Relaxed structures from a DFT study of interstitial H near the interface of Hf0.5Zr0.5O2/SiO2 on Si(001)

They can include metastable forms and reference structures, such as a clean host or a free molecule. Learned potentials proposed many of the starting structures, and made any amorphous part.

A periodic cell (H5Hf17O130Si122Zr16, charge -1), relaxed in r2SCAN:
290
Lattice="10.8885 0 0 0 10.8885 0 1.0861 -0.355 38.0228" pbc="T T T"
O 2.839 2.758 0.163
O 8.306 8.14 0.225
Si 4.014 3.889 0.293
Si 9.45 9.296 0.269
Si 1.579 1.752 0.405
Si 2.007 7.083 0.359
Si 4.109 9.427 0.42
Si 7.193 6.989 0.497
Si 7.493 1.824 0.573
Si 9.171 3.602 0.598
Si 0.239 8.172 1.533
Si 2.822 0.084 1.612
Si 8.475 0.049 1.718
Si 5.663 2.816 1.656
Si 3.015 5.497 1.721
Si 5.628 8.22 1.743
Si 0.091 2.787 1.845
Si 8.305 5.407 1.799
Si 4.264 1.408 2.975
Si 9.783 6.82 2.992
Si 1.526 9.556 2.991
Si 7.027 9.598 3.046
Si 1.549 4.183 3.063
Si 4.334 6.832 3.128
Si 9.777 1.323 3.193
Si 6.921 4.13 3.16
Si 5.622 0.053 4.381
Si 8.342 2.732 4.44
Si 2.92 2.767 4.372
Si 0.207 5.514 4.438
Si 2.905 8.217 4.383
Si 8.4 8.192 4.364
Si 0.253 -0.027 4.486
Si 5.639 5.495 4.532
Si 1.6 1.397 5.784
Si 6.975 1.387 5.78
Si 4.244 4.107 5.798
Si 9.726 4.117 5.774
Si 1.563 6.87 5.778
Si 7.053 6.863 5.801
Si 9.732 9.524 5.79
Si 4.278 9.568 5.761
Si 8.358 0.022 7.109
Si 0.207 2.752 7.128
Si 5.628 2.754 7.134
Si 2.906 5.499 7.131
Si 5.656 8.216 7.135
Si 2.944 0.043 7.156
Si 8.386 5.474 7.161
Si 11.089 8.184 7.159
Si 4.309 1.4 8.521
Si 9.71 1.386 8.475
Si 1.557 4.14 8.485
Si 6.99 4.107 8.494
Si 4.29 6.833 8.492
Si 9.74 6.832 8.533
Si 1.564 9.552 8.497
Si 7.026 9.57 8.499
Si 11.049 0.001 9.827
Si 8.337 2.732 9.849
Si 2.95 2.809 9.829
Si 5.692 0.045 9.864
Si 5.644 5.469 9.863
Si 11.094 5.466 9.88
Si 2.946 8.205 9.857
Si 8.362 8.199 9.875
Si 1.556 1.407 11.065
Si 9.673 4.114 11.19
Si 1.579 6.842 11.216
Si 6.989 6.837 11.226
Si 4.358 9.554 11.198
Si 7.019 1.38 11.286
Si 4.312 4.124 11.271
Si 9.697 9.558 11.266
Si 2.974 0.119 12.384
Si 11.043 2.679 12.419
Si 2.958 5.531 12.602
Si 8.341 5.49 12.586
Si 5.681 8.195 12.641
Si 11.1 8.193 12.577
Si 8.318 -0.02 12.698
Si 5.672 2.75 12.66
Si 1.507 4.063 13.694
Si 1.677 9.632 13.709
Si 4.271 1.336 13.935
Si 9.775 1.349 13.919
Si 7.017 4.136 14.03
Si 9.729 6.847 13.955
Si 4.261 6.913 14.053
Si 6.997 9.502 14.17
Si 0.556 0.2 15.124
Si 2.602 2.547 15.051
Si 10.933 5.202 15.081
Si 8.721 2.98 15.204
Si 3.275 8.774 15.182
Si 5.078 10.416 15.241
Si 5.857 5.76 15.336
Si 8.235 7.875 15.498
O 1.557 1.407 15.596
O 9.839 4.1 15.673
O 7.052 6.786 15.762
H 0.839 5.824 16.161
O 3.017 3.424 16.353
O 8.161 2.204 16.523
O 11.164 10.214 16.483
H 5.34 -0.048 16.646
O 2.455 8.608 16.617
O 5.167 5.365 16.75
O 8.872 8.124 16.996
Si 1.259 9.34 17.46
Si 2.562 3.436 17.912
Si 7.875 2.694 18.049
O 6.45 3.47 17.977
O 9.989 5.939 17.998
O 1.051 4.047 18.051
Si 5.326 4.618 18.172
Si 9.773 7.528 18.231
O 11.224 8.24 18.184
O 2.606 1.917 18.418
O 9.226 3.496 18.483
O 3.811 4.206 18.626
O 1.955 10.277 18.562
Si 10.485 4.529 18.659
O 7.588 1.443 18.994
O 5.952 5.551 19.33
Si 2.035 0.775 19.388
O 9.08 7.802 19.687
O 11.421 1.259 19.808
O 6.718 10.066 20.024
O 10.727 4.757 20.223
Si 7.573 0.532 20.328
O 9.161 0.233 20.617
O 2.964 0.595 20.678
Si 6.391 5.163 20.857
Si 10.479 1.021 21.088
O 7.837 4.489 21.069
Si 9.24 8.006 21.305
Hf 6.013 8.752 21.324
O 5.27 4.124 21.446
O 6.4 6.626 21.562
O 4.131 8.201 21.598
O 7.032 1.257 21.654
O 3.255 5.759 21.711
O 10.369 9.004 21.741
O 10.115 2.395 21.928
Zr 9.723 4.461 21.861
O 2.801 3.163 22.082
O 9.38 6.576 22.096
O 7.885 8.533 22.092
Si 3.868 4.352 22.192
O 1.593 7.721 22.2
O 11.344 0.343 22.298
Si 3.087 7.233 22.352
Hf 2.97 1.074 22.59
O 5.607 10.08 22.718
O 11.314 4.794 23.171
Zr 0.786 9.248 23.209
O 2.731 10.016 23.306
Zr 7.597 6.667 23.423
O 4.706 1.644 23.494
Hf 6.596 0.83 23.555
O 1.653 1.865 23.846
O 6.445 4.999 23.801
O 3.863 4.517 23.865
Hf 10.48 1.575 24.011
O 8.474 1.948 24.02
O 8.872 4.896 23.951
O 3.449 7.261 24.013
Hf 1.862 3.864 24.244
O 5.932 7.63 24.178
Zr 4.465 9.302 24.356
Zr 10.48 6.046 24.752
O 8.855 7.497 24.802
O 11.555 7.882 24.776
O 10.702 10.646 24.781
Hf 5.047 5.908 25.015
Zr 7.502 3.65 25.053
O 6.255 10.23 25.113
O 6.47 1.871 25.315
O 10.989 3.086 25.314
O 3.743 0.178 25.412
O 1.447 5.509 25.474
Zr 4.46 2.164 25.691
O 2.674 3.078 25.988
O 5.551 4.052 26.013
O 6.864 6.145 26.238
Hf 2.174 7.326 26.161
O 3.756 8.677 26.215
O 9.869 5.924 26.633
O 3.787 6.031 26.571
O 8.652 9.757 26.663
Hf 8.427 7.551 26.807
Hf 10.578 10.425 26.865
O 7.981 3.624 26.977
O 1.342 9.12 27.05
O 1.563 0.762 27.085
O 9.982 1.446 27.093
Zr 6.701 10.423 27.065
Hf 0.947 2.661 27.216
Zr 3.172 10.385 27.277
O 4.803 1.195 27.421
O 6.753 8.465 27.594
Zr 6.536 4.887 27.883
O 10.018 7.853 28.101
O 1.891 6.832 28.163
O 7.286 1.032 28.316
O 10.376 3.863 28.292
O 2.207 3.708 28.442
Hf 8.892 2.428 28.461
O 4.931 9.874 28.544
O 4.888 3.773 28.551
Zr 3.361 5.377 28.553
O 8.067 6.108 28.592
Hf 9.991 5.803 28.828
O 5.215 6.316 28.914
O 10.526 10.32 28.949
Zr 11.667 8.511 29.148
Zr 5.616 1.993 29.241
Hf 5.773 8.153 29.344
O 2.497 9.81 29.274
O 7.297 3.442 29.447
O 11.716 1.86 29.505
O 3.719 1.519 29.865
Hf 2.303 2.901 30.32
O 11.047 6.874 30.26
O 9.18 1.851 30.388
O 7.373 8.299 30.423
H 5.608 0.247 30.503
O 2.909 5.051 30.473
Hf 3.776 10.452 30.611
Zr 10.827 0.46 30.703
O 9.52 4.653 30.829
O 4.581 8.592 30.963
O 11.491 9.344 31.08
O 5.775 2.714 31.337
Zr 7.872 3.263 31.482
O 2 0.865 31.664
O 1.008 3.68 31.751
Si 7.662 8.453 31.993
Si 10.535 4.487 32.058
O 3.403 3.338 32.242
O 7.116 5.017 32.176
O 2.383 7.234 32.281
O 9.08 7.817 32.343
Hf 11.053 7.818 32.267
O 7.473 9.998 32.398
O 9.862 0.256 32.492
Zr 2.466 5.188 32.533
Si 4.804 2.656 32.626
O 3.242 9.864 32.735
O 7.68 1.748 32.76
O 11.183 5.781 32.773
O 6.456 7.651 32.84
Si 8.355 0.312 33.044
O 4.302 1.136 32.98
O 4.727 5.965 33.022
Hf 4.053 7.965 32.974
Si 2.779 0.497 33.056
O 9.721 3.576 33.17
Si 6.374 5.999 33.178
O 5.408 3.375 33.966
O 11.174 8.732 34.037
O 1.955 0.796 34.385
O 2.431 5.254 34.514
O 7.165 5.902 34.612
O 8.17 0.096 34.666
Si 9.951 3.444 34.816
O 3.418 7.678 34.867
O 11.478 2.882 35.165
O 8.761 2.53 35.387
O 3.454 2.589 35.446
O 9.614 4.923 35.375
O 9.265 7.481 35.38
Si 1.938 1.969 35.512
Si 5.076 2.857 35.48
Si 2.461 6.52 35.511
Si 10.755 8.166 35.469
Si 8.473 6.082 35.563
Si 7.758 1.279 35.672
O 6.152 1.63 35.667
O 11.847 7.039 35.867
O 5.405 3.872 36.722
O 10.79 9.267 36.704
O 1.854 1.277 36.987
O 2.91 5.942 36.975
O 7.859 6.009 37.074
O 8.113 0.804 37.173
H 5.849 9.643 37.237
H 10.751 3.679 37.299
O 4.105 7.944 37.976

A periodic cell (H5Hf17O130Si122Zr16, charge +1), relaxed in r2SCAN:
290
Lattice="10.8885 0 0 0 10.8885 0 1.0861 -0.355 38.0228" pbc="T T T"
O 2.886 2.718 0.107
O 8.333 8.103 0.179
Si 4.063 3.843 0.287
Si 9.474 9.261 0.267
Si 1.623 1.728 0.423
Si 2.026 7.051 0.386
Si 4.126 9.384 0.424
Si 7.216 6.967 0.51
Si 9.204 3.573 0.629
Si 7.541 1.795 0.659
Si 0.262 8.149 1.548
Si 2.851 0.048 1.621
Si 5.689 2.786 1.687
Si 3.056 5.459 1.717
Si 8.521 0.002 1.753
Si 8.331 5.387 1.808
Si 5.655 8.196 1.754
Si 0.135 2.762 1.86
Si 4.287 1.375 2.995
Si 9.807 6.797 3.008
Si 1.55 9.532 3.007
Si 1.589 4.158 3.078
Si 4.366 6.801 3.135
Si 7.054 9.566 3.069
Si 9.822 1.294 3.213
Si 6.951 4.112 3.179
Si 5.651 0.027 4.399
Si 2.949 2.74 4.392
Si 0.239 5.492 4.447
Si 2.934 8.187 4.393
Si 8.426 8.163 4.387
Si 8.376 2.706 4.452
Si 0.288 10.836 4.513
Si 5.667 5.473 4.551
Si 1.631 1.375 5.808
Si 7.004 1.365 5.794
Si 4.272 4.084 5.816
Si 9.758 4.094 5.786
Si 1.59 6.848 5.793
Si 7.079 6.839 5.823
Si 4.304 9.542 5.775
Si 9.757 9.5 5.809
Si 8.383 0 7.127
Si 0.235 2.731 7.147
Si 2.93 5.475 7.147
Si 2.975 0.019 7.175
Si 5.658 2.733 7.151
Si 8.415 5.451 7.177
Si 0.227 8.161 7.176
Si 5.682 8.194 7.153
Si 4.336 1.383 8.538
Si 9.736 1.365 8.491
Si 1.581 4.12 8.507
Si 7.019 4.086 8.512
Si 4.313 6.812 8.507
Si 1.589 9.532 8.513
Si 7.047 9.552 8.519
Si 9.764 6.811 8.552
Si 11.075 -0.017 9.844
Si 5.714 0.03 9.885
Si 8.366 2.711 9.867
Si 2.974 2.788 9.851
Si 5.668 5.45 9.876
Si 11.117 5.447 9.9
Si 2.969 8.184 9.871
Si 8.387 8.182 9.892
Si 1.579 1.385 11.089
Si 9.7 4.09 11.211
Si 1.602 6.826 11.234
Si 7.006 6.822 11.238
Si 4.37 9.542 11.211
Si 7.046 1.365 11.304
Si 4.336 4.109 11.288
Si 9.723 9.543 11.284
Si 2.984 0.091 12.419
Si 11.076 2.661 12.449
Si 2.982 5.519 12.62
Si 8.357 5.469 12.591
Si 5.695 8.189 12.644
Si 11.127 8.18 12.597
Si 8.347 -0.032 12.715
Si 5.696 2.734 12.676
Si 1.543 4.047 13.726
Si 1.684 9.615 13.766
Si 4.297 1.317 13.949
Si 9.8 1.334 13.949
Si 7.029 4.131 14.046
Si 9.747 6.824 13.952
Si 4.268 6.928 14.06
Si 7.013 9.491 14.17
Si 2.639 2.522 15.078
Si 10.956 5.192 15.09
Si 0.574 0.195 15.183
Si 8.745 2.983 15.207
Si 3.292 8.777 15.24
Si 5.863 5.778 15.324
Si 5.107 10.406 15.263
Si 8.248 7.858 15.472
O 1.585 1.399 15.637
O 9.865 4.093 15.71
O 7.073 6.773 15.793
H 0.863 5.822 16.168
O 3.074 3.345 16.415
O 8.182 2.215 16.54
O 11.211 10.256 16.585
H 5.383 -0.051 16.665
O 5.109 5.426 16.729
O 2.499 8.649 16.708
O 8.915 8.13 16.962
Si 1.294 9.364 17.548
O 6.481 3.59 17.928
Si 7.861 2.75 18.028
Si 2.594 3.4 17.955
O 10.025 5.936 17.983
O 1.068 3.994 18.073
Si 5.304 4.678 18.134
Si 9.788 7.528 18.196
O 11.23 8.259 18.251
O 9.226 3.499 18.538
O 2.672 1.918 18.574
Si 10.506 4.522 18.629
O 3.822 4.229 18.653
O 1.978 10.266 18.711
O 7.449 1.54 18.993
O 5.916 5.618 19.309
Si 2.063 0.776 19.518
O 9.004 7.754 19.635
O 11.446 1.282 19.893
O 6.642 10.116 19.996
O 10.748 4.794 20.205
Si 7.52 0.581 20.271
O 9.111 0.27 20.466
Si 6.363 5.237 20.816
O 2.927 0.615 20.876
Si 10.382 1.048 21.057
O 7.821 4.611 21.099
Si 9.201 8.03 21.221
Hf 5.988 8.833 21.314
O 5.289 4.182 21.464
O 6.339 6.705 21.531
O 10.38 8.996 21.568
O 7.068 1.25 21.666
O 3.264 5.785 21.704
Zr 9.731 4.505 21.801
O 10.026 2.437 21.897
O 4.137 8.27 21.952
O 7.853 8.611 22.039
O 9.35 6.64 22.108
O 2.845 3.175 22.184
Si 3.895 4.387 22.218
O 1.54 7.698 22.197
O 11.042 0.316 22.354
Si 3.013 7.204 22.417
O 5.408 10.298 22.6
Hf 3.132 1.071 22.773
Zr 0.681 9.257 23.137
O 11.301 4.83 23.163
Zr 7.581 6.661 23.348
O 2.576 10.005 23.308
Hf 6.576 0.882 23.549
O 4.88 1.958 23.597
O 1.593 1.847 23.765
Hf 10.43 1.58 23.948
O 3.845 4.604 23.885
O 6.456 5.033 23.861
O 8.407 2 24.027
O 8.857 4.899 23.965
O 3.331 7.211 24.094
O 5.869 7.632 24.098
Hf 1.845 3.856 24.19
Zr 4.431 9.22 24.154
O 11.472 7.868 24.725
O 10.622 -0.219 24.782
Zr 10.431 6.056 24.756
O 8.718 7.492 24.824
O 6.245 10.177 24.918
Hf 5.024 5.951 25.019
O 3.706 0.346 25.132
Zr 7.52 3.642 25.056
O 10.978 3.106 25.282
O 1.386 5.497 25.5
O 6.569 1.706 25.568
Zr 4.527 2.236 25.753
O 2.688 3.046 25.942
O 5.585 4.055 25.986
Hf 2.142 7.339 26.061
O 3.702 8.78 26.087
O 6.698 6.308 26.36
O 9.778 6.022 26.648
O 3.761 6.055 26.569
O 8.623 9.778 26.573
Zr 6.824 -0.22 26.788
Hf 8.294 7.615 26.817
Hf 10.531 10.462 26.819
O 1.454 0.814 26.935
O 1.265 9.148 26.936
O 7.988 3.758 26.979
Zr 3.023 10.492 26.966
O 9.926 1.495 27.102
Hf 0.912 2.753 27.164
O 4.708 0.919 27.407
O 6.512 8.826 27.62
Zr 6.479 4.964 27.923
O 1.862 6.881 28.103
O 9.951 7.952 28.092
O 7.275 1.172 28.237
O 10.381 3.944 28.267
Hf 8.878 2.523 28.439
O 2.226 3.76 28.384
O 4.896 3.681 28.513
Zr 3.332 5.484 28.555
O 8.016 6.198 28.603
Hf 9.952 5.894 28.786
O 5.19 6.427 28.923
O 10.586 10.365 28.928
O 2.749 9.721 28.979
Zr 11.688 8.534 29.058
Zr 5.581 1.889 29.239
Hf 5.768 8.347 29.45
O 0.842 1.892 29.456
O 7.295 3.528 29.476
O 5.404 10.489 29.714
O 3.708 1.518 29.962
O 11.048 6.936 30.197
Hf 2.317 2.967 30.27
O 9.165 1.883 30.387
O 2.867 5.089 30.45
O 7.37 8.225 30.461
Hf 3.613 10.372 30.602
Zr 10.862 0.499 30.66
O 9.524 4.674 30.836
O 4.424 8.488 30.981
O 11.71 9.375 30.992
O 5.865 2.48 31.34
Zr 7.911 3.332 31.399
O 1.939 0.853 31.672
O 1.024 3.668 31.743
Si 7.702 8.387 32.026
O 3.481 3.37 32.145
Si 10.557 4.488 32.063
O 7.053 4.963 32.161
Hf 11.149 7.849 32.231
O 2.375 7.209 32.328
O 9.156 7.822 32.294
O 7.499 9.944 32.433
O 9.893 0.21 32.456
Si 4.791 2.576 32.566
Zr 2.487 5.176 32.565
O 11.202 5.801 32.73
O 7.747 1.666 32.849
O 3.17 9.82 32.773
O 4.246 1.083 32.926
O 6.49 7.608 32.863
Hf 4.037 7.954 33.037
Si 8.458 0.155 33.121
Si 2.717 0.458 33.065
O 4.722 5.944 33.057
O 9.736 3.569 33.163
Si 6.363 5.962 33.206
H 7.028 1.875 33.469
O 5.495 3.218 33.9
O 11.159 8.725 34.009
O 1.922 0.778 34.394
O 2.436 5.212 34.521
O 7.183 5.823 34.602
O 8.267 0.008 34.723
Si 9.995 3.423 34.83
O 3.398 7.634 34.891
O 11.53 2.889 35.144
O 9.25 7.453 35.322
O 8.825 2.447 35.351
O 3.514 2.522 35.375
O 9.617 4.888 35.377
Si 1.972 1.951 35.527
Si 5.136 2.765 35.465
Si 2.438 6.473 35.544
Si 10.74 8.142 35.453
O 6.253 1.542 35.577
Si 8.48 6.051 35.579
Si 7.857 1.201 35.751
O 11.813 6.985 35.804
O 5.484 3.777 36.684
O 10.801 9.232 36.681
O 1.892 1.273 36.988
O 2.877 5.908 36.996
O 7.863 5.992 37.074
O 8.17 0.762 37.238
H 5.859 9.599 37.232
H 10.741 3.605 37.297
O 4.132 7.893 37.957

A periodic cell (H5Hf17O130Si122Zr16, charge +1), relaxed in r2SCAN:
290
Lattice="10.8885 0 0 0 10.8885 0 1.0861 -0.355 38.0228" pbc="T T T"
O 2.845 2.763 0.142
O 8.302 8.13 0.169
Si 4.021 3.891 0.316
Si 9.44 9.293 0.262
Si 1.975 7.069 0.408
Si 4.074 9.403 0.417
Si 1.576 1.783 0.454
Si 7.49 1.815 0.545
Si 7.172 7.008 0.505
Si 9.162 3.601 0.604
Si 2.805 0.074 1.613
Si 0.217 8.177 1.554
Si 8.462 0.045 1.707
Si 5.663 2.797 1.653
Si 3.01 5.489 1.745
Si 8.284 5.41 1.79
Si 5.611 8.229 1.752
Si 0.078 2.804 1.878
Si 4.255 1.397 2.976
Si 9.761 6.815 3
Si 1.512 9.557 3.005
Si 1.542 4.187 3.094
Si 4.33 6.832 3.141
Si 7.018 9.601 3.051
Si 9.762 1.315 3.197
Si 6.914 4.122 3.159
Si 5.614 0.051 4.389
Si 8.333 2.727 4.446
Si 2.914 2.757 4.382
Si 2.896 8.214 4.394
Si 8.386 8.189 4.372
Si 0.238 -0.029 4.498
Si 0.194 5.519 4.452
Si 5.632 5.485 4.538
Si 1.593 1.39 5.794
Si 6.966 1.384 5.789
Si 4.239 4.099 5.807
Si 9.719 4.11 5.782
Si 1.554 6.87 5.791
Si 7.045 6.854 5.809
Si 9.72 9.516 5.8
Si 4.272 9.563 5.77
Si 8.348 0.015 7.118
Si 5.624 2.749 7.146
Si 11.091 2.747 7.137
Si 2.897 5.489 7.138
Si 5.649 8.208 7.142
Si 2.939 0.036 7.167
Si 8.38 5.468 7.17
Si 11.08 8.18 7.172
Si 4.305 1.394 8.531
Si 9.707 1.376 8.481
Si 1.553 4.131 8.497
Si 6.989 4.098 8.505
Si 4.284 6.823 8.497
Si 9.735 6.823 8.544
Si 1.56 9.545 8.508
Si 7.018 9.561 8.509
Si 11.046 -0.006 9.837
Si 2.946 2.799 9.843
Si 5.685 0.037 9.876
Si 8.339 2.72 9.857
Si 5.639 5.461 9.868
Si 11.09 5.457 9.892
Si 2.941 8.192 9.863
Si 8.359 8.192 9.884
Si 1.555 1.392 11.08
Si 9.679 4.094 11.202
Si 1.578 6.832 11.228
Si 6.983 6.829 11.229
Si 4.348 9.543 11.205
Si 7.022 1.369 11.294
Si 4.311 4.116 11.279
Si 9.699 9.549 11.276
Si 2.96 0.093 12.405
Si 11.056 2.665 12.441
Si 2.959 5.523 12.614
Si 8.336 5.473 12.58
Si 5.677 8.19 12.642
Si 11.103 8.185 12.589
Si 8.324 -0.028 12.708
Si 5.673 2.738 12.663
Si 1.526 4.046 13.721
Si 1.668 9.614 13.755
Si 4.279 1.313 13.932
Si 9.786 1.331 13.94
Si 9.728 6.822 13.944
Si 7.015 4.128 14.033
Si 4.255 6.917 14.057
Si 6.999 9.491 14.169
Si 2.626 2.515 15.064
Si 10.937 5.19 15.081
Si 0.562 0.19 15.177
Si 8.731 2.979 15.193
Si 3.283 8.771 15.22
Si 5.855 5.764 15.322
Si 5.09 10.406 15.251
Si 8.234 7.851 15.472
O 1.569 1.398 15.632
O 9.846 4.092 15.705
O 7.053 6.771 15.793
H 0.841 5.822 16.16
O 3.081 3.327 16.403
O 8.168 2.204 16.524
O 11.206 10.249 16.582
H 5.354 -0.047 16.654
O 5.128 5.382 16.735
O 2.493 8.633 16.689
O 8.907 8.104 16.967
Si 1.292 9.345 17.531
Si 2.595 3.373 17.94
Si 7.868 2.709 18.024
O 6.472 3.528 17.968
O 10.026 5.908 17.984
O 1.069 3.965 18.05
Si 5.306 4.633 18.139
Si 9.794 7.5 18.188
O 11.234 8.233 18.232
O 9.229 3.468 18.529
O 2.664 1.888 18.556
Si 10.51 4.489 18.614
O 3.819 4.195 18.653
O 1.981 10.233 18.702
O 7.505 1.476 18.982
O 5.918 5.574 19.318
Si 2.079 0.741 19.505
O 9.036 7.721 19.642
O 0.584 1.235 19.927
O 6.679 10.066 19.998
O 10.766 4.739 20.192
Si 7.564 0.528 20.266
O 9.149 0.194 20.479
O 2.968 0.579 20.849
Si 6.386 5.191 20.814
Si 10.408 0.98 21.084
O 7.846 4.568 21.097
Si 9.259 7.978 21.227
Hf 6.035 8.795 21.326
O 5.337 4.128 21.491
O 6.374 6.656 21.534
O 10.446 8.929 21.584
O 7.117 1.211 21.657
O 3.318 5.726 21.731
Zr 9.754 4.422 21.784
O 10.045 2.366 21.917
O 4.182 8.228 21.941
O 7.906 8.552 22.042
O 9.412 6.577 22.105
O 2.884 3.127 22.203
O 1.598 7.642 22.233
Si 3.946 4.33 22.253
O 11.059 0.249 22.39
Si 3.077 7.152 22.429
O 5.422 10.285 22.581
Hf 3.199 1.022 22.738
O 11.34 4.724 23.139
Zr 0.746 9.212 23.156
Zr 7.63 6.605 23.325
O 2.639 9.981 23.333
Hf 6.616 0.852 23.54
O 4.914 1.926 23.588
O 1.654 1.754 23.776
O 3.904 4.53 23.925
O 8.906 4.831 23.946
O 6.506 5.004 23.915
Hf 10.472 1.506 23.992
O 8.453 1.936 24.056
O 3.41 7.148 24.09
O 5.935 7.599 24.086
Hf 1.886 3.772 24.196
Zr 4.505 9.185 24.164
Zr 10.519 6 24.664
O 11.514 7.846 24.744
O 8.807 7.412 24.786
O 6.385 10.139 24.866
O 10.618 10.602 24.858
Hf 5.069 5.941 25.044
Zr 7.576 3.598 25.07
O 3.878 0.282 25.199
O 11.03 3.006 25.316
O 1.453 5.454 25.42
O 6.59 1.696 25.576
Zr 4.554 2.261 25.754
O 2.701 3.003 25.97
O 3.682 8.72 26.017
O 5.648 4.067 26.054
Hf 2.171 7.292 26.065
O 6.714 6.425 26.45
O 3.794 6.031 26.577
O 9.913 5.956 26.596
Zr 6.849 -0.17 26.772
Hf 8.508 7.447 26.784
O 8.574 9.61 26.781
Hf 10.556 10.363 26.896
O 1.533 0.71 27.015
O 8.04 3.787 26.972
O 1.363 9.111 27.003
Zr 3.189 10.442 27.003
O 9.943 1.388 27.18
Hf 0.967 2.645 27.22
O 4.668 1.113 27.485
O 5.75 9.386 27.689
Zr 6.547 4.994 27.97
O 1.849 6.769 28.077
O 10.118 7.88 28.078
O 7.239 1.194 28.288
O 10.438 3.89 28.264
O 2.258 3.706 28.414
Hf 8.878 2.521 28.455
O 4.909 3.808 28.592
Zr 3.376 5.409 28.55
O 8.176 6.149 28.575
Hf 10.112 5.844 28.83
O 5.191 6.481 28.922
O 3.133 9.542 28.972
O 10.66 10.27 29.002
Zr 0.963 8.489 29.053
Zr 5.572 1.989 29.293
Hf 5.436 8.412 29.406
O 0.902 1.858 29.483
O 7.309 3.521 29.479
O 3.657 1.499 29.985
O 5.478 -0.141 30.213
O 11.176 6.971 30.225
O 7.173 8.352 30.246
O 9.254 1.897 30.348
Hf 2.318 2.987 30.335
O 2.858 5.142 30.445
Zr 10.845 0.522 30.677
O 9.579 4.737 30.787
Hf 3.373 10.421 30.752
H 6.142 -0.283 30.92
O 1.21 9.438 30.95
O 4.385 8.634 31.116
O 5.811 2.609 31.354
Zr 7.914 3.324 31.492
O 1.926 0.945 31.785
O 1.029 3.767 31.776
Si 7.678 8.5 31.782
O 9.198 8.057 31.95
Si 10.557 4.598 32.059
O 7.078 5.027 32.135
O 3.479 3.442 32.166
Hf 11.184 7.957 32.205
O 7.415 10.066 32.187
O 9.857 0.102 32.392
O 2.39 7.296 32.39
Si 4.812 2.683 32.641
Zr 2.5 5.255 32.57
O 7.792 1.756 32.681
O 11.178 5.928 32.724
O 6.606 7.675 32.742
O 3.152 9.931 32.914
Si 8.357 0.282 32.974
O 4.24 1.202 33.038
O 4.753 6.084 33.041
O 9.718 3.688 33.145
Si 6.404 6.061 33.147
Hf 4.023 8.039 33.143
Si 2.724 0.582 33.192
O 5.413 3.413 33.962
O 11.122 8.759 33.996
O 1.87 0.869 34.482
O 2.429 5.271 34.518
O 8.114 0.068 34.575
O 7.149 5.928 34.58
Si 9.934 3.493 34.817
O 3.368 7.68 34.972
O 11.474 2.988 35.157
O 8.769 2.495 35.271
O 9.21 7.515 35.297
O 3.447 2.642 35.429
O 9.553 4.947 35.389
Si 10.702 8.183 35.446
Si 5.081 2.882 35.492
Si 7.755 1.264 35.623
O 6.153 1.636 35.604
Si 1.914 2.07 35.585
Si 8.429 6.121 35.573
Si 2.394 6.505 35.574
O 11.762 7.012 35.789
O 5.425 3.876 36.731
O 10.778 9.265 36.677
O 1.818 1.375 37.035
O 2.798 5.918 37.025
O 8.139 0.809 37.11
O 7.802 6.065 37.062
H 5.804 9.609 37.219
H 10.737 3.67 37.298
O 4.086 7.9 37.964
